Relaxed structures: P4/mmm TaRu(111) on Pnnm OsP2(101)

4 cells of TaRu(111) on 2 of OsP2(101), with [1-10] along [11-1]; the film is strained by +3.9% and −3.3% in the plane and +0.1% along its normal. The learned potential PET-MAD placed the film on the substrate, for up to three pairs of terminations. DFT then relaxed up to 6 Å on each side of the interface, with the rest of the substrate held and the rest of the film rigid, and the same atoms of each slab alone.

The interface (36 Os, 72 P, 28 Ru and 28 Ta atoms), relaxed in r2SCAN+rVV10:
164
Lattice="5.8719 5.8946 0 -5.8719 5.8946 0 0 0 48" pbc="T T F"
P -0.726 3.721 7.025
P -3.664 5.129 7.021
P 2.208 5.129 7.021
P -0.726 9.616 7.025
Os -2.878 3.023 7.43
Os 2.994 3.023 7.43
Os 0.06 5.828 7.432
Os 0.06 11.723 7.432
P 0.787 2.197 7.536
P -2.147 6.655 7.537
P 3.725 6.655 7.537
P 0.787 8.091 7.536
P -2.217 3.693 9.458
P 3.655 3.693 9.458
P 0.72 5.153 9.458
P 0.72 11.048 9.458
Os 1.428 2.942 9.875
Os -1.505 5.903 9.877
Os 4.367 5.903 9.877
Os 1.428 8.837 9.875
P -0.774 2.198 10.269
P -3.706 6.647 10.268
P 2.166 6.647 10.268
P -0.774 8.093 10.269
P -3.682 3.696 11.967
P 2.19 3.696 11.967
P -0.746 5.146 11.967
P 5.126 5.146 11.967
Os -0.029 2.947 12.38
Os -2.964 5.895 12.38
Os 2.908 5.895 12.38
Os -0.029 8.842 12.38
P 0.689 0.748 12.793
P 0.689 6.643 12.793
P -2.247 8.094 12.793
P 3.625 8.094 12.793
P 0.727 3.696 14.507
P -2.209 5.146 14.507
P 3.663 5.146 14.507
P 0.727 9.59 14.507
Os -1.492 2.947 14.92
Os -4.428 5.895 14.92
Os 1.444 5.895 14.92
Os -1.492 8.842 14.92
P 2.162 2.199 15.333
P -0.774 6.643 15.333
P 5.098 6.643 15.333
P 2.162 8.094 15.333
P -0.736 3.696 17.047
P -3.672 5.146 17.047
P 2.2 5.146 17.047
P -0.736 9.59 17.047
Os 2.917 2.947 17.46
Os -0.019 5.895 17.46
Os 5.853 5.895 17.46
Os 2.917 8.842 17.46
P 0.698 2.199 17.873
P -2.238 6.643 17.873
P 3.634 6.643 17.873
P 0.698 8.094 17.873
P -2.2 3.696 19.587
P 3.672 3.696 19.587
P 0.736 5.146 19.587
P 0.736 11.041 19.587
Os 1.454 2.947 20
Os -1.482 5.895 20
Os 4.39 5.895 20
Os 1.454 8.842 20
P -0.765 2.199 20.413
P -3.701 6.643 20.413
P 2.171 6.643 20.413
P -0.765 8.094 20.413
P -3.663 3.696 22.126
P 2.209 3.696 22.126
P -0.727 5.146 22.126
P -0.727 11.041 22.126
Os -0.01 2.947 22.54
Os -2.946 5.895 22.54
Os 2.926 5.895 22.54
Os -0.01 8.842 22.54
P 0.708 0.748 22.953
P 0.708 6.643 22.953
P -2.228 8.094 22.953
P 3.644 8.094 22.953
P 0.742 3.683 24.64
P -2.213 5.129 24.63
P 3.722 5.159 24.654
P 0.76 9.594 24.676
Os -1.48 2.942 25.089
Os -4.423 5.897 25.071
Os 1.477 5.87 25.094
Os -1.425 8.868 25.069
P 2.186 2.219 25.485
P -0.756 6.648 25.526
P -0.74 0.762 25.569
P 2.166 8.083 25.568
P 2.155 4.92 27.044
P -0.858 3.696 27.164
P -3.727 5.066 27.21
P -0.744 9.727 27.259
P -2.099 6.541 27.369
Os -2.806 8.793 27.545
Os 0.045 0.138 27.746
Os 0.067 5.679 27.713
Os 2.82 8.791 27.696
P 3.733 6.614 28.358
P 1.312 1.964 28.658
P 1.047 7.504 28.684
Ta 0.652 9.771 29.276
Ta -0.801 2.813 29.376
Ta 2.014 5.073 29.472
Ta -2.094 6.896 29.701
Ru -4.554 6.276 30.412
Ru 2.764 7.695 30.396
Ru -1.838 9.328 30.512
Ru -0.468 5.069 30.632
Ta 4.606 5.873 30.889
Ta -2.911 4.329 31.229
Ta 1.578 2.928 31.251
Ta 0.263 7.519 31.311
Ru -0.781 2.35 32.103
Ru 2.14 5.399 32.163
Ru 0.479 9.962 32.205
Ru -2.325 6.901 32.297
Ta -4.878 6.475 33.075
Ta 2.639 7.965 33.1
Ta -1.884 9.423 33.13
Ta -0.468 4.872 33.172
Ru 1.573 2.985 33.941
Ru 4.465 5.961 33.9
Ru 0.107 7.402 33.943
Ru -3.018 4.613 34.028
Ta -0.994 2.605 34.918
Ta 1.942 5.552 34.918
Ta -2.462 7.026 34.918
Ta 0.474 9.973 34.918
Ru -0.57 5.127 35.826
Ru -4.974 6.6 35.826
Ru 2.366 8.074 35.826
Ru -2.038 9.548 35.826
Ta 1.309 3.242 36.711
Ta -3.095 4.716 36.711
Ta 4.245 6.19 36.711
Ta -0.159 7.663 36.711
Ru -1.221 2.836 37.664
Ru 1.715 5.783 37.664
Ru -2.689 7.257 37.664
Ru 0.247 10.204 37.664
Ta 0.739 0.87 38.593
Ta 3.675 3.817 38.593
Ta -0.729 5.291 38.593
Ta 2.207 8.238 38.593
Ru 1.156 3.395 39.339
Ru -3.248 4.868 39.339
Ru 4.092 6.342 39.339
Ru -0.312 7.816 39.339
Ta -1.234 2.854 40.393
Ta 1.702 5.801 40.393
Ta -2.702 7.275 40.393
Ta 0.234 10.222 40.393
Ru 0.63 0.973 41.012
Ru 3.566 3.921 41.012
Ru -0.838 5.394 41.012
Ru 2.098 8.342 41.012

The strained slab of P4/mmm TaRu(111) alone (28 Ru and 28 Ta atoms), relaxed in r2SCAN+rVV10:
56
Lattice="5.8719 5.8946 0 -5.8719 5.8946 0 0 0 25.6" pbc="T T F"
Ta 2.038 5.378 7.115
Ta -2.27 6.947 7.116
Ta -0.786 2.508 7.213
Ta 0.59 9.781 7.213
Ru -4.635 6.281 7.871
Ru 2.7 7.751 7.87
Ru -0.374 4.951 7.954
Ru -1.847 9.37 7.952
Ta 1.557 2.848 8.623
Ta 0.248 7.43 8.624
Ta -2.888 4.348 8.661
Ta 4.628 5.998 8.659
Ru 2.168 5.345 9.563
Ru -2.238 6.815 9.564
Ru -0.998 2.663 9.747
Ru 0.436 9.995 9.745
Ta -0.394 5.187 10.565
Ta -4.774 6.626 10.561
Ta 2.36 7.89 10.562
Ta -2.08 9.389 10.562
Ru -2.919 4.551 11.405
Ru 4.429 6.024 11.402
Ru 1.317 3.239 11.545
Ru -0.139 7.676 11.546
Ta -1.088 2.72 12.396
Ta 1.848 5.668 12.396
Ta -2.556 7.141 12.396
Ta 0.38 10.089 12.396
Ru 0.803 0.822 13.305
Ru 3.739 3.769 13.305
Ru -0.665 5.243 13.305
Ru 2.272 8.19 13.305
Ta 1.215 3.358 14.189
Ta -3.189 4.832 14.189
Ta 4.151 6.306 14.189
Ta -0.253 7.779 14.189
Ru -1.316 2.952 15.142
Ru 1.62 5.899 15.142
Ru -2.784 7.373 15.142
Ru 0.152 10.32 15.142
Ta 0.645 0.985 16.072
Ta 3.581 3.933 16.072
Ta -0.823 5.406 16.072
Ta 2.113 8.354 16.072
Ru 1.062 3.511 16.818
Ru -3.342 4.984 16.818
Ru 3.998 6.458 16.818
Ru -0.406 7.931 16.818
Ta -1.328 2.969 17.872
Ta 1.608 5.917 17.872
Ta -2.796 7.39 17.872
Ta 0.14 10.338 17.872
Ru 0.536 1.089 18.491
Ru 3.472 4.036 18.491
Ru -0.932 5.51 18.491
Ru 2.004 8.457 18.491

The interface (36 Os, 72 P, 28 Ru and 28 Ta atoms), relaxed in r2SCAN+rVV10:
164
Lattice="5.8719 5.8946 0 -5.8719 5.8946 0 0 0 48" pbc="T T F"
P -0.726 3.721 7.028
P -3.664 5.129 7.024
P 2.208 5.129 7.024
P -0.726 9.616 7.028
Os -2.878 3.023 7.433
Os 2.994 3.023 7.433
Os 0.06 5.828 7.435
Os 0.06 11.723 7.435
P 0.787 2.197 7.539
P -2.147 6.655 7.54
P 3.725 6.655 7.54
P 0.787 8.091 7.539
P -2.217 3.693 9.461
P 3.655 3.693 9.461
P 0.72 5.153 9.461
P 0.72 11.048 9.461
Os 1.428 2.942 9.877
Os -1.505 5.903 9.88
Os 4.367 5.903 9.88
Os 1.428 8.837 9.877
P -0.774 2.198 10.272
P -3.706 6.647 10.271
P 2.166 6.647 10.271
P -0.774 8.093 10.272
P -3.682 3.696 11.97
P 2.19 3.696 11.97
P -0.746 5.146 11.97
P 5.126 5.146 11.97
Os -0.029 2.947 12.383
Os -2.964 5.895 12.383
Os 2.908 5.895 12.383
Os -0.029 8.842 12.383
P 0.689 0.748 12.796
P 0.689 6.643 12.796
P -2.247 8.094 12.796
P 3.625 8.094 12.796
P 0.727 3.696 14.51
P -2.209 5.146 14.51
P 3.663 5.146 14.51
P 0.727 9.59 14.51
Os -1.492 2.947 14.923
Os -4.428 5.895 14.923
Os 1.444 5.895 14.923
Os -1.492 8.842 14.923
P 2.162 2.199 15.336
P -0.774 6.643 15.336
P 5.098 6.643 15.336
P 2.162 8.094 15.336
P -0.736 3.696 17.049
P -3.672 5.146 17.049
P 2.2 5.146 17.049
P -0.736 9.59 17.049
Os 2.917 2.947 17.463
Os -0.019 5.895 17.463
Os 5.853 5.895 17.463
Os 2.917 8.842 17.463
P 0.698 2.199 17.876
P -2.238 6.643 17.876
P 3.634 6.643 17.876
P 0.698 8.094 17.876
P -2.2 3.696 19.589
P 3.672 3.696 19.589
P 0.736 5.146 19.589
P 0.736 11.041 19.589
Os 1.454 2.947 20.003
Os -1.482 5.895 20.003
Os 4.39 5.895 20.003
Os 1.454 8.842 20.003
P -0.765 2.199 20.416
P -3.701 6.643 20.416
P 2.171 6.643 20.416
P -0.765 8.094 20.416
P -3.663 3.696 22.129
P 2.209 3.696 22.129
P -0.727 5.146 22.129
P -0.727 11.041 22.129
Os -0.01 2.947 22.542
Os -2.946 5.895 22.542
Os 2.926 5.895 22.542
Os -0.01 8.842 22.542
P 0.708 0.748 22.956
P 0.708 6.643 22.956
P -2.228 8.094 22.956
P 3.644 8.094 22.956
P 0.743 3.695 24.661
P 3.676 5.138 24.664
P -2.175 5.153 24.669
P 0.736 9.589 24.669
Os -1.48 2.951 25.066
Os -4.399 5.888 25.062
Os 1.455 5.897 25.081
Os -1.451 8.83 25.114
P 5.126 6.639 25.44
P 2.184 2.196 25.493
P 2.174 8.095 25.488
P -0.745 6.642 25.554
P -0.818 3.744 27.236
P -3.727 5.08 27.167
P 2.154 5.085 27.229
P -0.858 9.67 27.326
Os 2.857 2.909 27.589
Os 5.832 5.911 27.576
Os 2.896 8.823 27.599
Os 0.012 5.869 27.664
P 0.642 2.25 27.949
P 3.689 6.59 27.868
P -2.316 6.561 28.243
P 0.781 8.009 28.267
Ru -1.204 8.548 29.549
Ru -3.973 5.267 29.551
Ru -0.121 3.889 29.654
Ru 2.597 7.038 29.789
Ta 4.931 5.244 29.98
Ta 1.879 2.009 30.083
Ta -2.44 3.498 30.43
Ta 0.236 6.467 30.371
Ru 2.42 4.433 31.209
Ru -2.054 6.071 31.4
Ru 0.877 9.006 31.375
Ru -0.695 1.585 31.475
Ta -4.627 5.615 31.994
Ta -1.648 8.615 32.047
Ta -0.006 4.144 32.201
Ta 2.701 6.953 32.271
Ru 1.862 2.049 33.01
Ru -2.588 3.642 33.112
Ru 4.748 5.065 33.077
Ru 0.192 6.718 33.199
Ta 2.26 4.59 33.944
Ta -0.663 1.724 33.987
Ta -2.218 6.145 33.974
Ta 0.77 9.134 33.958
Ru -0.246 4.209 34.894
Ru -4.649 5.683 34.894
Ru 2.69 7.157 34.894
Ru -1.713 8.63 34.894
Ta 1.646 2.311 35.802
Ta -2.758 3.784 35.802
Ta 4.582 5.258 35.802
Ta 0.178 6.731 35.802
Ru -0.893 1.911 36.728
Ru 2.043 4.858 36.728
Ru -2.361 6.332 36.728
Ru 0.575 9.279 36.728
Ta -0.445 4.412 37.622
Ta -4.849 5.885 37.622
Ta 2.491 7.359 37.622
Ta -1.913 8.833 37.622
Ru 1.405 2.552 38.493
Ru -2.999 4.026 38.493
Ru 4.341 5.499 38.493
Ru -0.063 6.973 38.493
Ta -1.066 2.083 39.58
Ta 1.87 5.031 39.58
Ta -2.534 6.504 39.58
Ta 0.402 9.452 39.58
Ru -0.587 4.55 40.232
Ru -4.991 6.024 40.232
Ru 2.349 7.497 40.232
Ru -2.055 8.971 40.232
Ta 1.406 2.549 41.006
Ta -2.998 4.023 41.006
Ta 4.342 5.496 41.006
Ta -0.062 6.97 41.006

The strained slab of P4/mmm TaRu(111) alone (28 Ru and 28 Ta atoms), relaxed in r2SCAN+rVV10:
56
Lattice="5.8719 5.8946 0 -5.8719 5.8946 0 0 0 25.6" pbc="T T F"
Ru 0.454 4.131 7.191
Ru -3.93 5.563 7.218
Ru 3.224 6.835 7.218
Ru -1.205 8.363 7.182
Ta 2.126 2.202 7.815
Ta -2.156 3.545 7.787
Ta 0.699 6.676 7.823
Ta -0.64 10.974 7.784
Ru -0.274 1.687 8.729
Ru 2.863 4.487 8.697
Ru -1.585 5.932 8.69
Ru 1.223 9.082 8.734
Ta 0.313 4.248 9.595
Ta -4.096 5.716 9.601
Ta 3.075 7.018 9.599
Ta -1.329 8.495 9.59
Ru -2.138 3.564 10.399
Ru -0.652 10.954 10.4
Ru 2.03 2.322 10.594
Ru 0.578 6.776 10.599
Ta -0.408 1.73 11.411
Ta 2.66 4.785 11.436
Ta -1.866 6.139 11.438
Ta 1.177 9.217 11.415
Ru 0.066 4.321 12.349
Ru -4.338 5.795 12.349
Ru 3.002 7.268 12.349
Ru -1.402 8.742 12.349
Ta 1.958 2.422 13.257
Ta -2.446 3.896 13.257
Ta 4.894 5.369 13.257
Ta 0.49 6.843 13.257
Ru -0.581 2.023 14.183
Ru 2.355 4.97 14.183
Ru -2.049 6.444 14.183
Ru 0.887 9.391 14.183
Ta -0.133 4.523 15.077
Ta -4.537 5.997 15.077
Ta 2.803 7.471 15.077
Ta -1.601 8.944 15.077
Ru 1.717 2.664 15.948
Ru -2.687 4.137 15.948
Ru 4.653 5.611 15.948
Ru 0.249 7.085 15.948
Ta -0.754 2.195 17.035
Ta 2.182 5.142 17.035
Ta -2.222 6.616 17.035
Ta 0.714 9.563 17.035
Ru -0.276 4.662 17.687
Ru -4.68 6.135 17.687
Ru 2.66 7.609 17.687
Ru -1.744 9.082 17.687
Ta 1.718 2.66 18.461
Ta -2.686 4.134 18.461
Ta 4.654 5.608 18.461
Ta 0.25 7.082 18.461
